Relaxed structures from a DFT study of CCCCC adsorbed on Al/Co-terminated CoAl(110)

They can include metastable forms and reference structures, such as a clean host or a free molecule. Learned potentials proposed many of the starting structures, and made any amorphous part.

A slab (Al32C5Co32), relaxed in rev-vdW-DF2 with the first 32 atoms held:
69
Lattice="9.8332 0 0 -3.2777 9.2708 0 0 0 22.5" pbc="T T F"
Al 0 0 6
Co 2.458 0 6
Al 4.917 0 6
Co 7.375 0 6
Co -0.819 2.318 6
Al 1.639 2.318 6
Co 4.097 2.318 6
Al 6.555 2.318 6
Al -1.639 4.635 6
Co 0.819 4.635 6
Al 3.278 4.635 6
Co 5.736 4.635 6
Co -2.458 6.953 6
Al 0 6.953 6
Co 2.458 6.953 6
Al 4.917 6.953 6
Co 0.819 1.159 8.007
Al 3.278 1.159 8.007
Co 5.736 1.159 8.007
Al 8.194 1.159 8.007
Al 0 3.477 8.007
Co 2.458 3.477 8.007
Al 4.917 3.477 8.007
Co 7.375 3.477 8.007
Co -0.819 5.794 8.007
Al 1.639 5.794 8.007
Co 4.097 5.794 8.007
Al 6.555 5.794 8.007
Al -1.639 8.112 8.007
Co 0.819 8.112 8.007
Al 3.278 8.112 8.007
Co 5.736 8.112 8.007
Co 2.458 0 10.036
Al 4.93 0.002 10.019
Co 7.375 0 9.997
Co -0.802 2.304 10.022
Al 1.635 2.318 9.999
Co 4.088 2.343 9.995
Al 6.562 2.32 9.996
Co 0.819 4.635 10.033
Co 5.736 4.636 9.999
Al 8.187 4.62 10.018
Al 3.285 4.651 10.018
Co -2.449 6.928 9.994
Al 0.004 6.953 9.999
Co 2.44 6.967 10.022
Al 4.91 6.951 9.996
Al 6.542 9.269 10.018
Co 5.782 1.202 11.925
Co 7.356 3.444 11.939
Co 4.117 5.828 11.939
Co 5.69 8.069 11.925
Al 3.411 1.167 12.016
Co 2.394 3.454 12.02
Co -0.754 5.816 12.021
Al -1.772 8.102 12.016
Al 8.208 1.135 12.149
Co 0.856 1.212 12.056
Al -0.067 3.495 12.128
Al 4.909 3.501 12.147
Al 1.706 5.775 12.127
Al 6.564 5.771 12.147
Co 0.783 8.059 12.057
Al 3.264 8.136 12.149
C 1.897 2.328 13.325
C -0.258 6.942 13.326
C 1.92 1.119 13.903
C -0.28 8.151 13.902
C 2.459 0 14.344

A slab (Al32C5Co32), relaxed in rev-vdW-DF2 with the first 32 atoms held:
69
Lattice="9.8332 0 0 -3.2777 9.2708 0 0 0 22.5" pbc="T T F"
Al 0 0 6
Co 2.458 0 6
Al 4.917 0 6
Co 7.375 0 6
Co -0.819 2.318 6
Al 1.639 2.318 6
Co 4.097 2.318 6
Al 6.555 2.318 6
Al -1.639 4.635 6
Co 0.819 4.635 6
Al 3.278 4.635 6
Co 5.736 4.635 6
Co -2.458 6.953 6
Al 0 6.953 6
Co 2.458 6.953 6
Al 4.917 6.953 6
Co 0.819 1.159 8.007
Al 3.278 1.159 8.007
Co 5.736 1.159 8.007
Al 8.194 1.159 8.007
Al 0 3.477 8.007
Co 2.458 3.477 8.007
Al 4.917 3.477 8.007
Co 7.375 3.477 8.007
Co -0.819 5.794 8.007
Al 1.639 5.794 8.007
Co 4.097 5.794 8.007
Al 6.555 5.794 8.007
Al -1.639 8.112 8.007
Co 0.819 8.112 8.007
Al 3.278 8.112 8.007
Co 5.736 8.112 8.007
Co 2.447 0.007 10.032
Al 9.829 0.005 10.014
Co -0.822 2.324 9.982
Al 1.637 2.319 9.961
Co 4.087 2.326 10.032
Al 6.552 2.321 9.993
Co 0.813 4.636 9.982
Al 3.271 4.638 10.014
Co 5.698 4.652 10.032
Al 8.166 4.655 9.981
Co 2.487 6.938 10.03
Al -0.004 6.955 9.993
Co 7.347 6.983 10.032
Co 4.121 9.249 10.031
Al 1.654 9.26 9.985
Al 4.912 6.956 10.121
Co 5.74 1.145 11.897
Co 0.682 1.354 11.92
Co 2.228 3.542 11.919
Co 7.321 3.54 11.904
Co -0.897 5.824 11.903
Co 0.834 8.112 11.897
Al 3.385 1.083 12.091
Al 8.089 1.265 12.134
Al -0.162 3.592 12.074
Al 6.493 5.838 12.141
Al 1.504 5.858 12.134
Al 4.981 3.413 12.171
Co 3.907 5.609 12.153
Al -1.556 8.072 12.171
Al 3.295 8.1 12.159
Co 5.848 8.352 12.154
C 0.428 0.002 13.386
C 3.418 4.231 13.385
C 2.195 1.924 13.577
C 1.23 0.964 13.822
C 2.778 3.154 13.822

A slab (Al32C5Co32), relaxed in rev-vdW-DF2 with the first 32 atoms held:
69
Lattice="9.8332 0 0 -3.2777 9.2708 0 0 0 22.5" pbc="T T F"
Al 0 0 6
Co 2.458 0 6
Al 4.917 0 6
Co 7.375 0 6
Co -0.819 2.318 6
Al 1.639 2.318 6
Co 4.097 2.318 6
Al 6.555 2.318 6
Al -1.639 4.635 6
Co 0.819 4.635 6
Al 3.278 4.635 6
Co 5.736 4.635 6
Co -2.458 6.953 6
Al 0 6.953 6
Co 2.458 6.953 6
Al 4.917 6.953 6
Co 0.819 1.159 8.007
Al 3.278 1.159 8.007
Co 5.736 1.159 8.007
Al 8.194 1.159 8.007
Al 0 3.477 8.007
Co 2.458 3.477 8.007
Al 4.917 3.477 8.007
Co 7.375 3.477 8.007
Co -0.819 5.794 8.007
Al 1.639 5.794 8.007
Co 4.097 5.794 8.007
Al 6.555 5.794 8.007
Al -1.639 8.112 8.007
Co 0.819 8.112 8.007
Al 3.278 8.112 8.007
Co 5.736 8.112 8.007
Al 0.007 0.002 9.996
Al 4.913 0 9.999
Co 7.366 0.025 9.994
Co -0.819 2.318 9.999
Al 1.632 2.302 10.018
Co 4.098 2.318 10.033
Al 6.563 2.333 10.018
Co 0.829 4.61 9.995
Al 3.282 4.635 9.999
Co 5.719 4.649 10.022
Al 8.189 4.633 9.997
Co -2.457 6.953 9.997
Al -0.012 6.951 10.019
Co 2.459 6.953 10.035
Al 4.931 6.955 10.018
Co -0.801 9.256 10.022
Co 0.801 1.125 11.939
Co 7.396 3.51 11.939
Co -0.863 5.751 11.925
Co 5.784 8.155 11.924
Co 5.671 1.136 12.021
Co 2.526 3.499 12.021
Al 1.509 5.784 12.017
Al 3.413 8.12 12.016
Al 3.211 1.177 12.127
Al 8.186 1.182 12.146
Al 0.009 3.452 12.147
Al 4.985 3.457 12.129
Co 4.064 5.742 12.055
Al 6.544 5.818 12.148
Al -1.623 8.088 12.15
Co 0.86 8.164 12.058
C 5.18 0.008 13.326
C 3.03 4.62 13.327
C 3.009 5.83 13.901
C 1.936 8.07 13.903
C 2.479 6.953 14.345

A slab (Al32C5Co32), relaxed in rev-vdW-DF2 with the first 32 atoms held:
69
Lattice="9.8332 0 0 -3.2777 9.2708 0 0 0 22.5" pbc="T T F"
Al 0 0 6
Co 2.458 0 6
Al 4.917 0 6
Co 7.375 0 6
Co -0.819 2.318 6
Al 1.639 2.318 6
Co 4.097 2.318 6
Al 6.555 2.318 6
Al -1.639 4.635 6
Co 0.819 4.635 6
Al 3.278 4.635 6
Co 5.736 4.635 6
Co -2.458 6.953 6
Al 0 6.953 6
Co 2.458 6.953 6
Al 4.917 6.953 6
Co 0.819 1.159 8.007
Al 3.278 1.159 8.007
Co 5.736 1.159 8.007
Al 8.194 1.159 8.007
Al 0 3.477 8.007
Co 2.458 3.477 8.007
Al 4.917 3.477 8.007
Co 7.375 3.477 8.007
Co -0.819 5.794 8.007
Al 1.639 5.794 8.007
Co 4.097 5.794 8.007
Al 6.555 5.794 8.007
Al -1.639 8.112 8.007
Co 0.819 8.112 8.007
Al 3.278 8.112 8.007
Co 5.736 8.112 8.007
Co 2.489 0.018 9.966
Al 9.82 0.001 10.012
Al 1.626 2.315 10.031
Co 4.084 2.313 9.994
Al 6.536 2.325 10.016
Co 9.007 2.299 10.045
Al -1.635 4.623 9.987
Co 0.81 4.633 10.029
Al 3.278 4.629 10.014
Co 5.729 4.646 9.988
Co -2.453 6.938 9.991
Al 0.029 6.928 9.979
Co 2.464 6.959 10.028
Al 4.923 6.96 10.038
Al 1.656 9.266 9.999
Co 4.123 9.268 10.067
Al -1.54 8.167 11.828
Co 5.661 1.137 11.924
Co 7.357 3.549 11.906
Co 4.094 5.778 11.947
Co 0.791 1.049 12.046
Co 2.469 3.463 11.951
Co -0.786 5.742 12.015
Co 0.842 8.027 12.025
Al 3.268 1.154 12.124
Al 0.011 3.431 12.119
Al 4.915 3.467 12.139
Al 6.546 5.785 12.093
Al 3.298 8.106 12.138
Co 5.817 8.103 12.13
Al 7.989 1.311 12.231
Al 1.694 5.731 12.18
C -0.148 7.161 13.265
C 9.263 0.584 13.446
C -1.466 6.845 13.5
C -2.652 7.572 13.603
C -2.886 8.958 13.607

A slab (Al32C5Co32), relaxed in rev-vdW-DF2 with the first 32 atoms held:
69
Lattice="9.8332 0 0 -3.2777 9.2708 0 0 0 22.5" pbc="T T F"
Al 0 0 6
Co 2.458 0 6
Al 4.917 0 6
Co 7.375 0 6
Co -0.819 2.318 6
Al 1.639 2.318 6
Co 4.097 2.318 6
Al 6.555 2.318 6
Al -1.639 4.635 6
Co 0.819 4.635 6
Al 3.278 4.635 6
Co 5.736 4.635 6
Co -2.458 6.953 6
Al 0 6.953 6
Co 2.458 6.953 6
Al 4.917 6.953 6
Co 0.819 1.159 8.007
Al 3.278 1.159 8.007
Co 5.736 1.159 8.007
Al 8.194 1.159 8.007
Al 0 3.477 8.007
Co 2.458 3.477 8.007
Al 4.917 3.477 8.007
Co 7.375 3.477 8.007
Co -0.819 5.794 8.007
Al 1.639 5.794 8.007
Co 4.097 5.794 8.007
Al 6.555 5.794 8.007
Al -1.639 8.112 8.007
Co 0.819 8.112 8.007
Al 3.278 8.112 8.007
Co 5.736 8.112 8.007
Co 2.463 0.006 9.985
Co 7.391 0.008 10.038
Al 1.629 2.33 10.006
Co 4.088 2.305 9.994
Al 6.578 2.302 9.994
Co 9.011 2.3 10.038
Al -1.63 4.624 10.006
Co 5.745 4.648 9.995
Co 0.822 4.653 10.038
Al 3.255 4.651 9.994
Co 2.443 6.945 10.038
Co 7.371 6.947 9.984
Al -0.012 6.961 10.019
Al 4.902 6.958 10.006
Al -3.266 9.263 10.019
Al 1.653 9.266 10.005
Co 0.863 1.178 11.931
Al 4.915 3.475 11.881
Co -0.863 5.776 11.93
Co 5.733 8.065 11.93
Co 0.823 8.16 11.93
Co 5.773 1.21 11.999
Co 7.337 3.425 12
Co 2.495 3.529 11.999
Co 4.06 5.742 12
Al 3.283 1.167 12.111
Al 0 3.477 12.123
Al 6.551 5.788 12.108
Al -1.639 8.112 12.108
Al 3.278 8.112 12.123
Al 8.333 1.06 12.319
Al 1.499 5.893 12.319
C 7.007 1.997 13.387
C 2.824 4.956 13.387
C 5.943 2.767 13.664
C 3.905 4.208 13.664
C 4.925 3.489 14.169
